Relaxed point defects in TiSi2O6 (C2/c)

Each is one defect in a periodic cell, named by the atoms that it adds and removes. Nearby atoms may have rearranged, and its site needn't be the most stable one. Unless it was free, the lattice is the bulk crystal's, which may come from another functional.

Si in place of one O atom (O47Si17Ti8, charge +3, atomic moments summing to 0.9 μB), loosely relaxed in r2SCAN:
72
Lattice="-9.614 0 -0.0043 -1.8128 8.7321 4.9932 1.8128 8.7321 -4.9932" pbc="T T T"
O -4.426 8.667 -4.794
O -6.911 9.271 -4.285
Si -1.512 9.332 -3.835
Ti -8.226 7.776 -3.718
Si -5.387 9.307 -3.651
O -0.021 6.636 -3.594
O -4.852 10.864 -3.471
O 0.012 9.3 -3.22
O -2.501 8.652 -2.767
O -0.544 4.462 -2.238
O -5.38 8.642 -2.153
O -0.554 13.222 -2.243
O -3.051 12.545 -1.883
O -2.998 3.712 -1.834
O -7.824 8.099 -1.736
O -7.757 10.821 -1.483
Ti -4.233 5.172 -1.365
O -3.033 6.533 -1.35
Si -7.212 3.621 -1.257
Si -2.458 8.048 -1.276
Ti 0.398 9.673 -1.309
Si -7.261 12.341 -1.311
Si -1.453 3.642 -1.199
O -0.982 10.865 -1.174
Si -1.508 12.388 -1.238
Ti -4.502 13.918 -1.101
O -5.738 15.218 -1.119
O -0.895 2.14 -1.031
Si -6.393 8.301 -0.901
O -0.916 8.169 -0.699
O -5.699 12.478 -0.703
O -5.684 3.819 -0.597
O -8.194 13.105 -0.254
O -8.185 4.429 -0.248
O -3.362 8.915 -0.246
O -5.661 6.922 -0.125
O -1.577 4.375 0.232
O -1.486 13.059 0.214
O -8.776 9.411 0.621
O -3.92 13.839 0.679
O -4.031 5.216 0.86
O -3.853 2.154 0.966
O -8.709 6.692 1.03
O -3.723 11.193 0.992
Si -8.204 5.186 1.147
Si -7.182 9.417 1.074
O -8.667 15.325 1.092
Ti -0.468 7.92 1.224
Si -3.22 9.667 1.17
Si -8.144 13.801 1.191
Ti -5.266 3.186 1.253
Si -2.359 5.22 1.338
Si -5.274 6.236 1.306
O -6.558 10.903 1.327
Ti -5.261 12.141 1.252
Si -2.372 13.855 1.298
O -1.893 6.744 1.425
O -6.541 5.204 1.675
O -1.729 9.455 1.816
O -6.59 13.695 1.756
O -4.271 8.985 2.202
O -8.988 4.356 2.26
O -9.043 13.027 2.285
O -7.121 8.661 2.53
O -4.89 6.693 2.859
O -9.619 8.165 3.137
Si -4.205 8.122 3.554
Si -8.077 8.028 3.701
O -9.52 10.822 3.665
Ti -10.939 9.668 3.778
O -2.719 8.094 4.232
O -5.221 8.587 4.711

Si in place of one O atom (O47Si17Ti8, charge +5, atomic moments summing to 0.6 μB), loosely relaxed in r2SCAN:
72
Lattice="-9.614 0 -0.0043 -1.8128 8.7321 4.9932 1.8128 8.7321 -4.9932" pbc="T T T"
O -4.443 8.563 -4.714
O -6.903 9.298 -4.383
Si -1.555 9.366 -3.805
O 0.121 6.601 -3.725
Ti 1.226 7.999 -3.724
Si -5.383 9.395 -3.714
O -4.859 10.939 -3.625
O -6.646 6.788 -3.279
O 0.005 9.339 -3.215
O -2.486 8.648 -2.725
O -0.578 13.106 -2.258
O -0.515 4.558 -2.24
O -5.364 8.765 -2.22
O -3.084 12.504 -1.88
O -2.937 3.696 -1.836
Si -6.378 7.592 -1.792
O -7.886 8.218 -1.756
O -2.929 6.475 -1.369
Si -7.059 3.587 -1.346
Ti -4.101 5.144 -1.335
O -7.964 11.09 -1.259
Si -1.368 3.669 -1.213
Si -2.418 8.033 -1.248
O -1.087 10.748 -1.16
Si -1.543 12.294 -1.244
Si -7.305 12.564 -1.238
O -5.715 15.169 -1.151
O -0.704 2.195 -1.107
Ti -9.164 9.752 -1.134
Ti -4.413 13.933 -1.14
O -5.558 3.801 -0.676
O -5.735 6.568 -0.662
O -0.882 8.134 -0.657
O -5.731 12.524 -0.645
O -8.121 4.12 -0.251
O -3.408 8.777 -0.217
O -8.102 13.585 -0.24
O -1.58 4.354 0.227
O -1.46 12.94 0.222
O -3.867 13.827 0.631
O -4.034 5.27 0.809
O -8.836 9.468 0.778
O -8.691 6.565 0.85
O -3.853 2.185 0.985
O -3.824 11.095 0.983
Si -8.157 5.063 1.064
Ti -5.249 3.259 1.228
Si -5.333 6.404 1.169
Ti -10.032 7.759 1.179
Si -3.307 9.563 1.171
Ti -5.296 12.096 1.227
Si -2.313 13.827 1.249
Si -8.044 13.968 1.311
Si -2.375 5.169 1.358
O -1.853 6.673 1.491
O -6.798 11.117 1.525
O -6.51 5.198 1.579
O -1.793 9.364 1.811
O -6.499 13.796 1.876
Si -7.939 10.067 2.011
O -4.331 8.927 2.246
O -8.967 4.373 2.254
O -9.011 13.105 2.257
O -7.217 8.837 2.765
O -4.885 6.562 3.006
O -9.639 8.076 3.158
O -9.031 10.732 3.172
Si -4.305 8.042 3.575
Ti -1.424 9.49 3.678
Si -8.106 7.946 3.793
O -2.75 8.15 4.219
O -5.224 8.57 4.775

Si in place of one O atom (O47Si17Ti8, charge -1, atomic moments summing to 0.9 μB), loosely relaxed in r2SCAN:
72
Lattice="-9.614 0 -0.0043 -1.8128 8.7321 4.9932 1.8128 8.7321 -4.9932" pbc="T T T"
O -4.591 8.636 -4.664
Ti 1.351 7.662 -3.764
Si -1.44 9.58 -3.748
Si -7.507 10.219 -3.659
O -0.276 6.739 -3.568
Si -5.295 9.521 -3.491
O -4.448 10.906 -3.373
O 0.102 9.431 -3.178
O -2.42 8.832 -2.7
O -0.569 4.471 -2.308
O -0.49 13.185 -2.3
O -5.221 8.665 -2.107
O -3.053 3.799 -1.887
O -7.695 10.824 -1.938
O -7.796 8.086 -1.832
O -2.967 12.603 -1.808
O -3.044 6.556 -1.507
Si -7.208 12.331 -1.403
Si -1.515 3.62 -1.31
Ti -4.357 5.29 -1.299
Si -2.465 8.056 -1.284
Ti -4.386 14.074 -1.267
Si -7.198 3.574 -1.229
Si -6.302 7.907 -1.168
Si -1.439 12.457 -1.212
O -5.826 6.363 -1.096
Ti 0.343 9.582 -1.145
O -0.909 10.947 -1.014
O -5.823 15.198 -1.046
O -5.701 12.42 -0.76
O -0.938 8.106 -0.661
O -5.655 3.725 -0.647
O -8.126 4.455 -0.232
O -3.376 8.802 -0.189
O -8.2 12.853 -0.238
O -1.431 4.253 0.174
O -1.427 13.23 0.207
O -6.289 8.532 0.314
O -3.866 5.05 0.613
O -3.98 13.702 0.628
O -8.707 9.39 0.772
O -3.832 11.024 1.042
O -8.718 15.181 0.98
O -3.66 2.403 1.1
O -8.607 6.726 1.056
Si -2.329 5.102 1.219
Si -8.092 5.214 1.187
Ti -5.266 12.139 1.188
Si -8.167 13.669 1.174
Si -2.464 13.919 1.248
Ti -5.139 3.506 1.263
Ti -0.469 7.894 1.276
Si -3.289 9.506 1.262
O -1.779 6.599 1.366
Si -7.184 9.391 1.352
O -6.575 10.892 1.399
O -6.572 5.016 1.807
O -1.766 9.35 1.82
O -6.628 13.645 1.756
O -9.077 4.476 2.25
O -4.285 8.736 2.281
O -9.07 12.911 2.27
O -7.197 8.779 2.839
O -9.717 8.104 3.252
O -4.878 6.575 3.593
Si -4.259 8.064 3.743
O -9.529 10.791 3.721
O -2.911 10.814 3.656
Si -8.198 7.991 3.848
Ti -1.432 9.673 3.934
O -2.717 8.049 4.31
O -5.165 8.897 4.787
